Relaxed crystal structures

Ti2SbTe2 (R-3m), relaxed in r2SCAN+rVV10:
{"group": "R-3m", "cell": {"a": 3.851, "c": 29.407}, "sites": [["Ti", "6c", 0, 0, 0.3893], ["Sb", "3a", 0, 0, 0], ["Te", "6c", 0, 0, 0.2211]]}

Ti2AsSe2 (R-3m), relaxed in r2SCAN+rVV10:
{"group": "R-3m", "cell": {"a": 3.579, "c": 27.159}, "sites": [["Ti", "6c", 0, 0, 0.3893], ["As", "3a", 0, 0, 0], ["Se", "6c", 0, 0, 0.222]]}

Ti2Te2S (R-3m), relaxed in r2SCAN+rVV10:
{"group": "R-3m", "cell": {"a": 3.611, "c": 29.334}, "sites": [["Ti", "6c", 0, 0, 0.3768], ["S", "3a", 0, 0, 0], ["Te", "6c", 0, 0, 0.2272]]}

Nb2PSe2 (R-3m), relaxed in PBE:
{"group": "R-3m", "cell": {"a": 3.456, "c": 32.635}, "sites": [["Nb", "6c", 0, 0, 0.3795], ["P", "3a", 0, 0, 0], ["Se", "6c", 0, 0, 0.0995]]}

Ba2LaAs2 (R-3m), relaxed in r2SCAN+rVV10:
{"group": "R-3m", "cell": {"a": 4.532, "c": 35.344}, "sites": [["As", "6c", 0, 0, 0.3823], ["La", "3a", 0, 0, 0], ["Ba", "6c", 0, 0, 0.2333]]}

Ba2ThAs2 (R-3m), relaxed in r2SCAN+rVV10:
{"group": "R-3m", "cell": {"a": 4.393, "c": 34.803}, "sites": [["As", "6c", 0, 0, 0.3806], ["Th", "3a", 0, 0, 0], ["Ba", "6c", 0, 0, 0.2295]]}

Sr2ThP2 (R-3m), relaxed in PBE:
{"group": "R-3m", "cell": {"a": 4.233, "c": 32.211}, "sites": [["P", "6c", 0, 0, 0.384], ["Th", "3a", 0, 0, 0], ["Sr", "6c", 0, 0, 0.2276]]}

Ba2ThP2 (R-3m), relaxed in r2SCAN+rVV10:
{"group": "R-3m", "cell": {"a": 4.301, "c": 34.386}, "sites": [["P", "6c", 0, 0, 0.3798], ["Th", "3a", 0, 0, 0], ["Ba", "6c", 0, 0, 0.2311]]}

Sr2PaP2 (R-3m), relaxed in PBE:
{"group": "R-3m", "cell": {"a": 4.121, "c": 31.821}, "sites": [["P", "6c", 0, 0, 0.381], ["Pa", "3a", 0, 0, 0], ["Sr", "6c", 0, 0, 0.2277]]}

Ca2ThP2 (R-3m), relaxed in r2SCAN+rVV10:
{"group": "R-3m", "cell": {"a": 4.121, "c": 30.44}, "sites": [["P", "6c", 0, 0, 0.3888], ["Th", "3a", 0, 0, 0], ["Ca", "6c", 0, 0, 0.2254]]}

Sr2ThP2 (R-3m), relaxed in r2SCAN+rVV10:
{"group": "R-3m", "cell": {"a": 4.224, "c": 32.174}, "sites": [["P", "6c", 0, 0, 0.3841], ["Th", "3a", 0, 0, 0], ["Sr", "6c", 0, 0, 0.2271]]}

Nb2BS2 (R-3m), relaxed in PBE:
{"group": "R-3m", "cell": {"a": 3.336, "c": 25.855}, "sites": [["Nb", "6c", 0, 0, 0.3825], ["B", "3a", 0, 0, 0], ["S", "6c", 0, 0, 0.1106]]}

Ra2ThP2 (R-3m), relaxed in r2SCAN+rVV10:
{"group": "R-3m", "cell": {"a": 4.348, "c": 35.097}, "sites": [["P", "6c", 0, 0, 0.378], ["Th", "3a", 0, 0, 0], ["Ra", "6c", 0, 0, 0.2305]]}
